Relaxed structures from a DFT study of these cases:
- an inhibitor layer of dichlorodimethylsilane (bound by SiMe2Cl2 → SiC2H6* + 2 Cl*) on bare W(110)
- a full inhibitor layer of dichlorodimethylsilane (bound by SiMe2Cl2 → SiC2H6* + 2 Cl*) on bare W(110)

They can include metastable forms and reference structures, such as a clean host or a free molecule. Learned potentials proposed many of the starting structures, and made any amorphous part.

A slab (C4Cl4H12Si2W84), relaxed in r2SCAN+rVV10 with the first 42 atoms held:
106
Lattice="12.9382 0 0 -5.9863 11.47 0 0 0 22.5" pbc="T T F"
W 3.862 0.273 6
W 11.586 0.819 6
W 6.373 1.365 6
W 1.159 1.912 6
W 8.883 2.458 6
W 3.669 3.004 6
W -1.545 3.55 6
W 6.179 4.096 6
W 0.965 4.643 6
W 8.69 5.189 6
W 3.476 5.735 6
W -1.738 6.281 6
W 5.986 6.827 6
W 0.772 7.374 6
W 8.497 7.92 6
W 3.283 8.466 6
W -1.931 9.012 6
W 5.793 9.558 6
W 0.579 10.104 6
W -4.635 10.651 6
W 3.09 11.197 6
W 0 0 8.235
W 7.724 0.546 8.235
W 2.51 1.092 8.235
W 10.235 1.639 8.235
W 5.021 2.185 8.235
W -0.193 2.731 8.235
W 7.531 3.277 8.235
W 2.317 3.823 8.235
W 10.042 4.37 8.235
W 4.828 4.916 8.235
W -0.386 5.462 8.235
W 7.338 6.008 8.235
W 2.124 6.554 8.235
W -3.09 7.101 8.235
W 4.635 7.647 8.235
W -0.579 8.193 8.235
W 7.145 8.739 8.235
W 1.931 9.285 8.235
W -3.283 9.832 8.235
W 4.441 10.378 8.235
W -0.772 10.924 8.235
W 3.658 3.01 10.449
W 3.861 0.283 10.468
W 11.592 0.816 10.477
W 6.376 1.367 10.485
W 1.155 1.901 10.461
W 8.891 2.452 10.46
W -1.53 3.552 10.46
W 6.17 4.106 10.459
W 0.966 4.65 10.473
W 8.687 5.187 10.486
W 3.481 5.74 10.462
W -1.742 6.267 10.466
W 5.992 6.837 10.474
W 0.773 7.373 10.494
W 8.493 7.911 10.493
W 3.284 8.45 10.472
W -1.933 9.013 10.491
W 5.785 9.564 10.466
W 0.579 10.112 10.489
W -4.632 10.634 10.472
W 3.087 11.191 10.475
W 2.518 1.071 12.612
W 10.257 1.614 12.624
W 5.017 2.169 12.649
W -0.151 2.801 12.636
W 2.346 3.761 12.593
W 10.063 4.418 12.638
W 4.808 4.917 12.599
W 4.622 7.638 12.625
W -0.638 8.167 12.599
W -3.272 9.892 12.633
W 4.412 10.328 12.608
W 12.919 0 12.655
W 7.811 0.567 12.693
W 7.526 3.284 12.696
W -0.386 5.426 12.698
W 7.26 5.99 12.701
W 2.15 6.542 12.697
W -3.114 7.093 12.692
W 7.107 8.759 12.676
W 1.944 9.281 12.669
W -0.769 10.959 12.715
Cl 11.988 1.465 14.577
Cl -4.051 8.627 14.591
Cl 0.161 9.428 14.563
Si 6.618 2.034 14.688
Si 8.435 4.501 14.685
Cl 0.841 6.085 14.779
H 6.72 6.595 14.762
H 2.36 11.424 14.753
C 7.771 0.671 15.386
C 7.303 5.878 15.389
H 8.544 1.199 15.951
H 10.023 3.12 16.04
H 5.046 3.422 16.047
H 6.532 5.355 15.961
H 7.186 0.039 16.057
H 7.897 6.51 16.053
C 5.701 2.574 16.249
C 9.39 3.986 16.231
H 10.031 4.811 16.55
H 5.081 1.747 16.607
H 6.406 2.835 17.045
H 8.7 3.758 17.051
